Relaxed point defects in Sm2CuLiO2Se2 (P-4m2)

Each is one defect in a periodic cell, named by the atoms that it adds and removes. Nearby atoms may have rearranged, and its site needn't be the most stable one. Unless it was free, the lattice is the bulk crystal's, which may come from another functional.

Li in place of one Sm atom (Cu8Li9O16Se16Sm15, charge -2), loosely relaxed in r2SCAN:
64
Lattice="-7.9263 -7.9263 0 7.9263 -7.9263 0 0 -7.9263 8.7786" pbc="T T T"
O -3.969 -11.878 0.035
O 3.971 -11.88 0.034
O -5.934 -9.913 0.039
O -1.987 -9.901 0.036
O 1.993 -9.901 0.039
O 5.94 -9.915 0.037
O -3.955 -7.933 0.034
O 0.001 -7.935 0.043
O 3.958 -7.935 0.035
O -1.987 -5.945 0.046
O 1.995 -5.945 0.046
O 0.002 -3.953 0.044
Li 0.003 -13.866 0.45
Sm 0.001 -9.998 1.171
Sm -3.961 -9.906 1.205
Sm 3.966 -9.907 1.206
Sm -4.049 -5.943 1.169
Sm 0.004 -5.944 1.189
Sm 4.056 -5.944 1.168
Sm 0.002 -1.89 1.171
Se -2.019 -15.884 2.895
Se 2.018 -15.887 2.892
Se -5.95 -11.894 2.902
Se -2.016 -11.86 2.891
Se 2.017 -11.855 2.889
Se 5.948 -11.898 2.907
Se -1.979 -7.921 2.904
Se 1.976 -7.923 2.901
Li 0 -15.815 4.337
Li 0.001 -11.927 4.337
Li 0.002 -19.797 4.415
Cu -2.008 -17.819 4.415
Cu 1.998 -17.818 4.416
Li -3.967 -15.866 4.419
Li 3.962 -15.868 4.42
Cu -5.937 -13.871 4.417
Cu -2.008 -13.871 4.376
Cu 2.003 -13.87 4.362
Cu 5.928 -13.872 4.433
Li -3.965 -11.876 4.418
Li 3.962 -11.873 4.42
Cu -2.006 -9.925 4.414
Cu 1.998 -9.924 4.415
Li 0.001 -7.946 4.413
Se -0.007 -17.803 5.91
Se -3.948 -13.872 5.922
Se -0.002 -13.872 5.911
Se 3.932 -13.868 5.923
Se -0.004 -9.935 5.91
Se 0 -5.946 5.906
Se -3.967 -9.911 5.961
Se 3.957 -9.904 5.963
Sm -1.962 -19.83 7.658
Sm 1.97 -19.831 7.661
Sm -1.976 -15.852 7.672
Sm 1.986 -15.854 7.673
Sm -5.957 -15.834 7.661
Sm 5.965 -15.836 7.659
Sm -1.975 -11.89 7.673
Sm 1.986 -11.888 7.673
O 0.001 -19.78 8.719
O -5.911 -13.87 8.722
O 5.912 -13.87 8.709
O 0.001 -7.96 8.719

Sm in place of one O atom (Cu8Li8O15Se16Sm17, charge +1, atomic moments summing to 1.3 μB), loosely relaxed in r2SCAN:
64
Lattice="-7.9263 -7.9263 0 7.9263 -7.9263 0 0 -7.9263 8.7786" pbc="T T T"
O -3.98 -11.889 0.066
O 3.98 -11.937 0.08
O -5.927 -9.933 0.069
O -1.973 -9.893 0.06
O 2 -9.884 0.07
O 5.954 -9.923 0.058
O -3.948 -7.881 0.078
O 0.013 -7.931 0.125
O 3.947 -7.929 0.064
O -1.94 -5.946 0.128
O 1.991 -5.946 0.118
O 0.014 -3.96 0.125
Sm 0.02 -9.994 1.157
Sm 4.022 -5.946 1.189
Sm 0.02 -1.898 1.158
Sm -3.956 -9.899 1.27
Sm 3.971 -9.919 1.269
Sm -3.912 -5.947 1.294
Sm 0.027 -5.946 1.338
Sm -0.047 -13.871 1.351
Se -1.923 -15.821 2.882
Se 1.936 -15.809 2.856
Se -1.924 -11.923 2.883
Se 1.939 -11.936 2.857
Se -5.773 -11.754 2.858
Se 5.802 -11.743 2.861
Se -2.126 -8.069 2.86
Se 2.154 -8.064 2.857
Li 0.017 -19.484 4.182
Li 0.017 -8.261 4.18
Cu -5.567 -13.869 4.31
Cu 5.567 -13.869 4.295
Cu -1.978 -17.787 4.448
Cu 2 -17.792 4.44
Li -3.87 -15.865 4.433
Li 3.884 -15.874 4.429
Cu -1.936 -13.872 4.448
Cu 1.965 -13.872 4.422
Li -3.869 -11.879 4.433
Li 3.885 -11.867 4.428
Cu -1.978 -9.955 4.445
Cu 2 -9.951 4.439
Se 0.001 -5.947 4.411
Li 0.017 -15.839 4.458
Li 0.018 -11.904 4.457
Se -3.944 -9.909 5.947
Se 3.98 -9.908 5.948
Se 0.014 -17.821 5.964
Se -3.894 -13.872 5.984
Se 0.011 -13.87 5.995
Se 3.889 -13.869 5.968
Se 0.014 -9.922 5.962
Sm 0.031 -21.8 7.045
Sm -2.132 -19.677 7.63
Sm 2.187 -19.629 7.58
Sm -5.743 -16.04 7.579
Sm 5.795 -15.991 7.628
Sm -1.931 -15.812 7.727
Sm 1.952 -15.822 7.714
Sm -1.931 -11.932 7.727
Sm 1.953 -11.923 7.714
O 0.058 -19.928 8.66
O -7.87 -15.741 8.662
O 5.998 -13.872 8.654

Sm in place of one O atom (Cu8Li8O15Se16Sm17, charge +3), loosely relaxed in r2SCAN:
64
Lattice="-7.9263 -7.9263 0 7.9263 -7.9263 0 0 -7.9263 8.7786" pbc="T T T"
O -3.931 -11.922 0.021
O 3.983 -11.866 0.034
O -5.882 -9.992 0.042
O -1.954 -9.935 0.021
O 5.972 -9.884 0.019
O 2.044 -9.825 0.043
O -3.944 -7.951 0.035
O 0.021 -7.918 0.049
O 3.995 -7.896 0.02
O -1.972 -5.946 0.045
O 0.021 -3.972 0.047
O 1.999 -5.946 0.075
Sm 0.042 -9.918 1.158
Sm -3.951 -5.945 1.172
Sm 0.004 -5.944 1.247
Sm 4.009 -5.946 1.19
Sm 0.043 -1.972 1.157
Sm -3.922 -9.941 1.254
Sm 4.004 -9.877 1.255
Sm -0.12 -13.871 1.771
Se 5.876 -11.775 2.796
Se -2.051 -8.044 2.796
Se -1.974 -15.831 2.923
Se 1.931 -15.825 2.863
Se -1.974 -11.917 2.925
Se 1.931 -11.919 2.863
Se -5.885 -11.848 2.859
Se 2.043 -7.968 2.86
Cu -2.331 -5.945 3.984
Li 0.001 -19.623 4.239
Li 0.001 -8.118 4.239
Cu -1.944 -17.825 4.408
Cu 1.982 -17.807 4.387
Li 3.918 -15.851 4.363
Li -3.967 -15.833 4.42
Cu -5.912 -13.87 4.36
Li -3.968 -11.909 4.419
Li 3.918 -11.89 4.363
Cu -1.943 -9.919 4.407
Cu 1.982 -9.935 4.386
Li 0.018 -15.876 4.478
Cu -2.012 -13.873 4.499
Cu 1.96 -13.872 4.458
Li 0.018 -11.867 4.479
Se -0.263 -5.944 5.19
Se 0.024 -17.834 5.938
Se 3.961 -13.87 5.89
Se -3.922 -9.873 5.876
Se 0.025 -9.908 5.938
Se 4.004 -9.941 5.879
Se -4.043 -13.871 5.978
Se -0.02 -13.871 5.952
Sm 2.257 -19.47 7.505
Sm -5.669 -16.201 7.505
Sm -2.101 -19.704 7.581
Sm 5.824 -15.967 7.581
Sm 1.982 -15.781 7.644
Sm 1.983 -11.963 7.644
Sm 0.316 -21.799 7.736
Sm -1.921 -15.838 7.667
Sm -1.921 -11.906 7.666
O 0.123 -19.851 8.684
O -7.804 -15.819 8.683
O -1.801 -21.799 8.758

Sm in place of one O atom (Cu8Li8O15Se16Sm17, charge +5), loosely relaxed in r2SCAN:
64
Lattice="-7.9263 -7.9263 0 7.9263 -7.9263 0 0 -7.9263 8.7786" pbc="T T T"
O 1.864 -13.945 0.04
O -3.958 -11.868 0.018
O -3.921 -7.926 0.025
O -3.959 -3.984 0.018
O 1.863 -1.907 0.041
O 0.103 -11.739 0.053
O -1.949 -9.871 0.071
O -1.95 -5.982 0.072
O 0.104 -4.112 0.056
Sm 6.58 -7.924 0.221
O -1.789 -13.708 0.296
O -1.79 -2.143 0.297
Sm 3.985 -9.974 1.183
Sm -3.943 -9.892 1.175
Sm 0.073 -9.792 1.2
Sm 0.072 -6.06 1.2
Sm -3.943 -5.959 1.176
Sm 3.988 -5.878 1.184
Sm 0.196 -13.371 1.523
Sm 0.194 -2.48 1.526
Se 1.73 -15.854 2.682
Se -1.965 -15.855 2.917
Se -1.996 -11.859 2.913
Se 5.931 -11.922 2.916
Se 2.039 -7.928 2.889
Se -5.939 -12.08 2.98
Se 1.988 -11.702 2.977
Se -2.063 -7.93 3.009
Li 3.595 -15.854 4.105
Cu 1.821 -13.832 4.23
Cu -6.106 -9.946 4.232
Li 0.073 -7.927 4.336
Cu -1.957 -17.869 4.431
Li -3.951 -15.853 4.437
Cu -1.957 -13.836 4.429
Cu 5.879 -13.78 4.351
Li -3.954 -12.018 4.398
Li 3.972 -11.761 4.4
Cu -2.048 -10.002 4.353
Li -0.009 -15.851 4.469
Li 7.89 -11.987 4.526
Li -0.036 -11.791 4.523
Cu -5.967 -13.987 4.581
Cu 1.959 -9.795 4.583
Se 3.751 -13.794 5.726
Se -4.176 -9.988 5.728
Se 0.001 -17.854 5.917
Se 0.002 -13.844 5.916
Se -3.938 -13.889 5.969
Se 3.988 -9.886 5.972
Se -0.109 -9.799 6.047
Se -0.108 -6.053 6.046
Sm 5.49 -15.853 6.258
Sm -5.713 -15.852 7.543
Sm 2.016 -19.805 7.619
Sm -1.932 -15.852 7.607
Sm 2.008 -15.849 7.562
Sm 2.016 -11.902 7.62
Sm -1.905 -19.753 7.715
Sm -1.905 -11.954 7.719
O 4.429 -15.852 8.489
O 0.057 -15.852 8.737
O 2.096 -17.757 8.767
O 2.097 -13.946 8.771

Sm in place of one O atom (Cu8Li8O15Se16Sm17, charge -1), relaxed in r2SCAN:
64
Lattice="-7.9263 -7.9263 0 7.9263 -7.9263 0 0 -7.9263 8.7786" pbc="T T T"
O 2.073 -9.854 0.033
O 2.074 -5.997 0.033
O 4.166 -7.927 0.054
Sm -3.932 -9.921 1.117
Sm 0.031 -9.833 1.124
Sm 6.679 -7.928 1.131
Sm 0.031 -6.018 1.124
Sm -3.933 -5.933 1.117
Sm 0.098 -13.432 1.216
Sm 4.079 -9.931 1.209
Sm 4.081 -5.923 1.21
Sm 0.099 -2.422 1.213
Se 1.75 -15.853 2.7
Se -5.896 -11.974 2.85
Se 2.031 -11.802 2.849
Se -2.015 -7.924 2.796
Se -1.967 -11.895 2.902
Se 5.96 -11.884 2.899
Se 1.928 -7.926 2.85
Se -2.376 -15.851 3.607
Cu 1.976 -13.874 4.225
Cu -5.952 -9.904 4.227
Li -4.026 -7.926 4.299
Li -0.053 -15.853 4.417
Li -7.892 -11.919 4.401
Li -3.975 -11.907 4.378
Li 0.035 -11.86 4.402
Li 3.952 -11.873 4.376
Cu -1.978 -9.866 4.364
Cu 1.905 -9.898 4.386
Li -0.034 -7.925 4.35
Cu -1.976 -5.985 4.368
Cu 1.906 -5.954 4.385
Cu -2.005 -17.986 4.697
Cu -2.007 -13.718 4.703
Li 3.548 -7.927 4.736
Se 3.91 -13.874 5.819
Se -4.018 -9.905 5.819
Se 0.116 -17.862 5.891
Se 0.118 -13.845 5.89
Se -0.017 -9.886 5.914
Se -0.015 -5.967 5.917
Se -4.1 -13.77 6.016
Se 3.829 -10.012 6.014
Sm 5.842 -15.852 7.121
Sm -1.953 -19.835 7.545
Sm -1.954 -11.87 7.544
Sm 2.075 -19.746 7.575
Sm -1.999 -15.852 7.56
Sm 2.078 -11.96 7.574
Sm 2.099 -15.852 7.655
Sm -6.06 -15.853 7.781
O 0.055 -19.639 8.635
O 0.055 -12.067 8.631
O -1.97 -17.815 8.735
O 0.027 -15.852 8.69
O -1.97 -13.888 8.734
O 6.062 -13.901 8.672
O -1.865 -9.879 8.672
O 2.01 -21.715 8.773
O -3.892 -19.848 8.77
O -3.976 -15.853 8.768
O -3.894 -11.857 8.768
O 2.012 -9.991 8.772

Sm in place of one O atom (Cu8Li8O15Se16Sm17, charge -3), loosely relaxed in r2SCAN:
64
Lattice="-7.9263 -7.9263 0 7.9263 -7.9263 0 0 -7.9263 8.7786" pbc="T T T"
O -3.891 -11.947 0.013
O 2.064 -9.851 0.035
O -3.964 -7.927 0.004
O 4.075 -7.926 0.036
O 2.064 -6.001 0.037
O -3.891 -3.907 0.011
Sm -3.937 -9.916 1.12
Sm 0.025 -9.833 1.122
Sm 0.023 -6.021 1.122
Sm -3.937 -5.937 1.119
Sm -1.034 -15.855 1.152
Sm 0.126 -13.41 1.21
Sm 4.102 -9.888 1.212
Sm 4.102 -5.965 1.214
Sm 0.124 -2.444 1.21
Se 1.814 -15.851 2.677
Se -2.02 -7.925 2.82
Se -5.885 -11.972 2.858
Se -1.955 -11.898 2.878
Se 5.969 -11.882 2.876
Se 2.043 -11.802 2.857
Se 1.887 -7.927 2.857
Se -2.465 -15.846 3.533
Cu 2.012 -13.903 4.204
Cu -5.917 -9.872 4.207
Li -0.072 -15.853 4.324
Li 3.916 -15.852 4.359
Li -3.954 -11.894 4.375
Li 0.03 -11.859 4.388
Li 3.973 -11.885 4.374
Cu -1.97 -9.858 4.397
Cu 1.858 -9.88 4.406
Li -0.049 -7.927 4.385
Cu -1.97 -5.996 4.398
Cu 1.858 -5.972 4.404
Li 0.028 -3.994 4.387
Cu -2.009 -18.003 4.661
Cu -2.009 -13.696 4.671
Li 3.491 -7.927 4.786
Se 0.117 -17.839 5.842
Se 0.122 -13.868 5.842
Se 3.936 -13.859 5.858
Se -3.992 -9.918 5.858
Se -0.033 -9.894 5.935
Se -0.031 -5.96 5.936
Se -4.081 -13.755 6
Se 3.848 -10.026 6.001
Sm 5.879 -15.851 7.205
Sm -1.966 -19.84 7.548
Sm -1.966 -11.866 7.546
Sm 2.088 -19.735 7.572
Sm -2.034 -15.853 7.557
Sm 2.079 -15.852 7.632
Sm 2.087 -11.971 7.574
Sm -6.187 -15.852 7.843
O 0.052 -19.62 8.602
O 0.051 -12.087 8.602
O 2.046 -21.687 8.742
O -1.976 -17.821 8.726
O 0.009 -15.853 8.675
O -1.976 -13.884 8.724
O 6.035 -13.915 8.702
O 2.046 -10.018 8.741
O -1.892 -9.865 8.699

Sm in place of one O atom (Cu8Li8O15Se16Sm17, charge +2, atomic moments summing to 0.8 μB), loosely relaxed in r2SCAN:
64
Lattice="-7.9263 -7.9263 0 7.9263 -7.9263 0 0 -7.9263 8.7786" pbc="T T T"
O -1.974 -9.903 0.047
O 5.953 -9.915 0.047
O -3.976 -11.899 0.058
O 3.96 -11.93 0.067
O -5.918 -9.952 0.054
O 2.007 -9.865 0.056
O -3.967 -7.887 0.065
O 0.01 -7.923 0.111
O 3.951 -7.918 0.057
O -1.954 -5.946 0.129
O 1.985 -5.946 0.116
O 0.012 -3.968 0.111
Sm 0.027 -9.974 1.153
Sm 4.007 -5.945 1.203
Sm 0.03 -1.916 1.152
Sm -3.957 -9.91 1.263
Sm 3.97 -9.906 1.263
Sm -3.915 -5.946 1.283
Sm 0.022 -5.944 1.342
Sm -0.082 -13.871 1.492
Se -5.799 -11.768 2.85
Se 5.823 -11.743 2.832
Se -2.104 -8.073 2.83
Se 2.126 -8.054 2.848
Se -1.933 -15.83 2.892
Se 1.935 -15.811 2.867
Se -1.934 -11.917 2.894
Se 1.936 -11.935 2.868
Cu 5.553 -13.871 4.105
Li 0.019 -19.51 4.173
Cu -5.611 -13.873 4.241
Li 0.019 -8.232 4.172
Cu -1.969 -17.8 4.442
Cu 1.997 -17.797 4.438
Li -3.892 -15.865 4.43
Li 3.901 -15.87 4.412
Li -3.891 -11.879 4.432
Li 3.901 -11.873 4.414
Cu -1.968 -9.943 4.44
Cu 1.996 -9.947 4.438
Li 0.015 -15.852 4.472
Cu -1.959 -13.873 4.455
Cu 1.973 -13.873 4.454
Li 0.015 -11.889 4.471
Se -0.036 -5.945 4.611
Se 3.953 -13.873 5.936
Se -3.932 -9.893 5.926
Se 3.992 -9.922 5.928
Se 0.013 -17.84 5.959
Se -3.933 -13.872 5.968
Se 0.002 -13.868 5.987
Se 0.013 -9.899 5.959
Sm 0.085 -21.798 7.266
Sm 2.212 -19.571 7.543
Sm -5.716 -16.097 7.542
Sm -2.138 -19.689 7.635
Sm 5.789 -15.982 7.635
Sm -1.93 -15.812 7.719
Sm 1.953 -15.802 7.697
Sm -1.93 -11.933 7.72
Sm 1.954 -11.943 7.697
O -1.904 -21.798 8.717
O 0.092 -19.923 8.67
O -7.834 -15.746 8.67

Sm in place of one O atom (Cu8Li8O15Se16Sm17, charge +4, atomic moments summing to 0.7 μB), relaxed in r2SCAN:
64
Lattice="-7.9263 -7.9263 0 7.9263 -7.9263 0 0 -7.9263 8.7786" pbc="T T T"
O -3.935 -11.886 0.034
O -3.934 -3.966 0.036
O 1.864 -13.969 0.059
O 0.109 -11.76 0.089
O -1.944 -9.879 0.088
O -6.063 -9.809 0.059
O -3.904 -7.927 0.054
O -1.945 -5.972 0.089
O 0.108 -4.093 0.092
O -1.752 -13.759 0.262
O -1.753 -2.091 0.264
Sm 4.037 -9.881 1.13
Sm 4.037 -5.971 1.128
Sm -3.936 -9.909 1.195
Sm 0.08 -9.81 1.22
Sm 0.08 -6.044 1.221
Sm -3.936 -5.945 1.195
Sm 0.169 -13.439 1.559
Sm 0.168 -2.411 1.561
Se 1.752 -15.852 2.722
Se -1.971 -15.85 2.85
Se -1.994 -11.87 2.907
Se 5.935 -11.908 2.909
Se 2.019 -7.927 2.905
Se -5.95 -12.087 2.97
Se 1.979 -11.693 2.969
Se -2.083 -7.924 3.028
Li 3.593 -15.853 4.131
Cu 1.804 -13.829 4.233
Cu -6.123 -9.949 4.232
Cu -1.955 -17.826 4.391
Li -3.924 -15.853 4.403
Li -0.048 -15.852 4.447
Cu -1.956 -13.877 4.391
Cu 5.87 -13.763 4.358
Li -3.963 -12.055 4.37
Li 3.964 -11.724 4.369
Cu -2.058 -10.016 4.356
Li 0.037 -7.928 4.36
Li 7.891 -11.993 4.531
Li -0.037 -11.787 4.528
Cu -5.979 -13.989 4.59
Cu 1.947 -9.792 4.592
Se 3.713 -13.719 5.728
Se -4.214 -10.061 5.728
Se -0.017 -17.858 5.924
Se -0.017 -13.847 5.925
Se -3.93 -13.9 5.973
Se 3.997 -9.881 5.972
Se -0.126 -9.791 6.057
Se -0.124 -6.068 6.057
Sm 5.342 -15.854 6.255
Sm -5.671 -15.853 7.536
Sm -1.921 -15.851 7.642
Sm 1.987 -15.851 7.578
Sm -1.881 -19.767 7.737
Sm 2.023 -19.813 7.663
Sm -1.88 -11.936 7.74
Sm 2.021 -11.891 7.664
O 4.368 -15.852 8.466
Sm 6.802 -15.852 8.706
O 2.084 -17.758 8.776
O 0.052 -15.853 8.769
O 2.083 -13.945 8.776

Sm in place of one O atom (Cu8Li8O15Se16Sm17, charge -2, atomic moments summing to 0.5 μB), loosely relaxed in r2SCAN:
64
Lattice="-7.9263 -7.9263 0 7.9263 -7.9263 0 0 -7.9263 8.7786" pbc="T T T"
O -3.893 -11.939 0.005
O 2.065 -9.85 0.036
O 4.112 -7.927 0.032
O 2.066 -6.003 0.037
O -3.894 -3.914 0.003
Sm -3.941 -9.915 1.117
Sm 0.021 -9.829 1.123
Sm 6.803 -7.929 1.1
Sm 0.021 -6.024 1.122
Sm -3.942 -5.937 1.117
Sm 0.112 -13.416 1.229
Sm 4.089 -9.903 1.204
Sm 4.089 -5.951 1.205
Sm 0.112 -2.438 1.229
Se 1.789 -15.853 2.693
Se -2.015 -7.925 2.801
Se -5.889 -11.974 2.855
Se -1.966 -11.886 2.891
Se 5.962 -11.892 2.889
Se 2.038 -11.801 2.853
Se 1.918 -7.926 2.855
Se -2.404 -15.848 3.552
Cu 2.001 -13.891 4.219
Cu -5.928 -9.886 4.224
Li -4.012 -7.926 4.332
Li -0.056 -15.852 4.369
Li -7.893 -11.92 4.394
Li -3.963 -11.894 4.379
Li 0.035 -11.859 4.394
Li 3.964 -11.885 4.377
Cu -1.977 -9.855 4.383
Cu 1.9 -9.891 4.406
Li -0.031 -7.926 4.368
Cu -1.976 -5.997 4.385
Cu 1.901 -5.962 4.406
Cu -2.006 -18.002 4.67
Cu -2.003 -13.699 4.678
Li 3.532 -7.927 4.776
Se 3.923 -13.866 5.847
Se -4.004 -9.913 5.847
Se 0.115 -17.85 5.865
Se 0.122 -13.855 5.864
Se -0.022 -9.895 5.915
Se -0.021 -5.958 5.916
Se -4.07 -13.751 6.006
Se 3.855 -10.029 6.006
Sm 5.846 -15.852 7.14
Sm -1.959 -19.838 7.547
Sm -1.959 -11.868 7.546
Sm 2.079 -19.739 7.575
Sm -2.032 -15.853 7.559
Sm 2.077 -15.853 7.639
Sm 2.08 -11.966 7.577
Sm -6.175 -15.853 7.841
O 0.051 -19.631 8.627
O 0.052 -12.076 8.627
O -1.978 -17.819 8.728
O 0.012 -15.853 8.68
O -1.977 -13.886 8.728
O 6.047 -13.906 8.688
O -1.879 -9.874 8.685
O 2.023 -21.691 8.753
O -3.982 -15.853 8.772
O 2.023 -10.014 8.754

Sm in place of one Se atom (Cu8Li8O16Se15Sm17, charge +1, atomic moments summing to 1.3 μB), loosely relaxed in r2SCAN:
64
Lattice="-7.9263 -7.9263 0 7.9263 -7.9263 0 0 -7.9263 8.7786" pbc="T T T"
O 0.002 -15.853 0.033
O 1.995 -13.87 0.029
O 0.002 -11.886 0.035
O 1.985 -9.924 0.05
O -1.979 -13.871 0.079
O -3.946 -11.882 0.051
O 3.922 -11.869 0.069
O -5.941 -9.891 0.05
O -2.004 -9.947 0.057
O 5.921 -9.87 0.057
O -4.005 -7.947 0.071
O 3.982 -7.933 0.055
Sm -0.003 -9.875 1.139
Sm 3.913 -5.944 1.141
Sm -0.004 -2.007 1.14
Sm 0.007 -13.87 1.229
Sm -3.936 -5.945 1.153
Sm -0.011 -5.948 1.199
Sm -3.975 -9.926 1.268
Sm 3.95 -9.891 1.269
Se -2.003 -15.919 2.831
Se 5.978 -11.933 2.849
Se -2.006 -11.821 2.831
Se -1.95 -7.885 2.849
Se 2.003 -15.867 2.874
Se -5.954 -11.931 2.857
Se 1.999 -11.875 2.872
Se 1.974 -7.886 2.86
Cu -1.371 -13.87 4.205
Cu 1.159 -13.87 4.163
Li -0.028 -16.027 4.277
Li -0.03 -11.714 4.277
Li -3.91 -15.816 4.374
Li 3.947 -15.754 4.4
Cu 5.974 -13.871 4.444
Li 3.946 -11.983 4.398
Li -7.91 -11.91 4.404
Li -3.912 -11.923 4.374
Cu 5.943 -9.952 4.368
Cu -5.958 -9.924 4.37
Cu -1.984 -9.862 4.37
Cu 1.968 -9.892 4.373
Li 0.016 -7.905 4.404
Cu -5.848 -13.871 4.47
Se -0.012 -17.838 5.917
Se -3.751 -13.869 5.876
Se -3.971 -9.902 5.869
Se -0.014 -9.903 5.917
Se 3.957 -9.908 5.869
Se 0.077 -5.943 5.942
Se 4.051 -13.867 5.982
Sm -0.091 -13.86 6.861
Sm -2.167 -16.026 7.627
Sm 2.142 -15.996 7.585
Sm -2.163 -11.718 7.626
Sm 2.135 -11.745 7.582
Sm -1.963 -19.861 7.662
Sm 1.952 -19.831 7.665
Sm -5.973 -15.835 7.666
Sm 5.962 -15.809 7.662
O -0.016 -15.78 8.571
O -1.943 -13.872 8.632
O 1.907 -13.871 8.572
O -0.017 -11.959 8.582

Sm in place of one Se atom (Cu8Li8O16Se15Sm17, charge +3), loosely relaxed in r2SCAN:
64
Lattice="-7.9263 -7.9263 0 7.9263 -7.9263 0 0 -7.9263 8.7786" pbc="T T T"
O -0.002 -15.857 0.02
O -1.984 -13.872 0.013
O -3.927 -11.862 0.025
O -0.002 -11.886 0.019
O 3.928 -11.863 0.031
O -5.927 -9.879 0.038
O -1.999 -9.929 0.027
O 1.997 -9.938 0.038
O 5.929 -9.887 0.03
O -3.997 -7.953 0.03
O 3.997 -7.954 0.023
O -5.94 -5.945 0.008
Sm -0.004 -9.897 1.134
Sm -3.945 -5.945 1.117
Sm 3.94 -5.945 1.108
Sm -0.001 -1.992 1.136
Sm -0.002 -13.871 1.232
Sm -3.957 -9.909 1.273
Sm 3.968 -9.907 1.272
Sm -0.02 -5.944 1.443
Se -5.985 -11.941 2.8
Se 5.98 -11.934 2.806
Se -1.946 -7.885 2.808
Se 1.941 -7.878 2.801
Se -1.987 -15.84 2.858
Se 1.981 -15.83 2.86
Se -1.986 -11.897 2.858
Se 1.98 -11.92 2.857
Li -0.008 -15.874 4.321
Li -3.955 -15.798 4.33
Li 3.949 -15.802 4.338
Li -3.955 -11.943 4.328
Li -0.007 -11.87 4.321
Li 3.949 -11.941 4.335
Cu -5.989 -9.901 4.31
Cu -1.945 -9.916 4.335
Cu 1.938 -9.919 4.311
Cu 5.981 -9.9 4.329
Li 0.001 -19.814 4.4
Cu -5.933 -13.872 4.425
Cu 5.915 -13.872 4.4
Li 0.002 -7.93 4.401
Cu 1.62 -13.873 4.53
Cu -1.629 -13.871 4.557
Se -3.974 -9.914 5.803
Se 3.955 -9.903 5.802
Se 0 -17.82 5.881
Se -3.879 -13.868 5.864
Se 3.885 -13.869 5.874
Se 0.001 -9.921 5.884
Se -0.004 -5.946 5.911
Sm 0.022 -13.868 7.204
Sm 1.94 -19.85 7.624
Sm -1.937 -19.849 7.621
Sm -2.215 -16.06 7.552
Sm 2.218 -16.087 7.552
Sm -5.985 -15.819 7.624
Sm 5.99 -15.822 7.622
Sm -2.216 -11.682 7.556
Sm 2.22 -11.655 7.552
O 0 -15.749 8.482
O -1.902 -13.872 8.52
O 1.917 -13.871 8.481
O 0.001 -11.991 8.486

Sm in place of one Se atom (Cu8Li8O16Se15Sm17, charge +5), loosely relaxed in r2SCAN:
64
Lattice="-7.9263 -7.9263 0 7.9263 -7.9263 0 0 -7.9263 8.7786" pbc="T T T"
O -0.001 -15.872 0.027
O -1.987 -13.871 0.013
O 1.989 -13.872 0.012
O -0.001 -11.872 0.028
O -3.923 -11.861 0.051
O 3.919 -11.862 0.054
O -5.927 -9.881 0.066
O -2 -9.929 0.063
O 2 -9.936 0.067
O 5.926 -9.887 0.063
O -4.007 -7.954 0.056
O 4.002 -7.955 0.053
Sm 0 -9.87 1.134
Sm -3.941 -5.944 1.12
Sm 3.937 -5.944 1.108
Sm 0 -2.022 1.136
Sm -0.002 -13.872 1.192
Sm -3.962 -9.908 1.298
Sm 3.965 -9.908 1.297
Sm -0.02 -5.946 1.482
Se -5.996 -11.93 2.812
Se 5.985 -11.924 2.814
Se -1.939 -7.895 2.814
Se 1.932 -7.89 2.813
Se -1.993 -15.835 2.877
Se 1.985 -15.827 2.885
Se -1.997 -11.908 2.876
Se 1.988 -11.921 2.887
Li -0.006 -15.966 4.214
Cu -2.253 -13.87 4.222
Cu 2.253 -13.872 4.24
Li -0.006 -11.779 4.212
Cu -5.974 -9.909 4.342
Cu -1.962 -9.906 4.342
Cu 1.953 -9.91 4.341
Cu 5.964 -9.91 4.342
Li -0.001 -19.778 4.425
Cu -5.954 -13.872 4.419
Li -4.021 -11.889 4.36
Li 4.015 -11.885 4.368
Li 0 -7.967 4.424
Li -3.911 -7.929 4.364
Li 3.907 -7.923 4.359
Cu -1.976 -5.946 4.387
Se -3.968 -9.909 5.832
Se 3.958 -9.898 5.832
Se -0.006 -17.715 5.888
Se -3.924 -13.868 5.906
Se 3.943 -13.871 5.907
Se -0.005 -10.03 5.886
Se -0.003 -5.947 5.908
Sm 0.015 -13.87 7.194
Sm -1.936 -19.838 7.64
Sm 1.941 -19.842 7.639
Sm -2.232 -16.078 7.584
Sm 2.236 -16.101 7.576
Sm -5.984 -15.827 7.639
Sm 5.989 -15.83 7.641
Sm -2.232 -11.663 7.584
Sm 2.237 -11.642 7.575
O 1.896 -13.87 8.417
O 0.003 -15.711 8.473
O -1.887 -13.87 8.469
O 0.003 -12.032 8.48
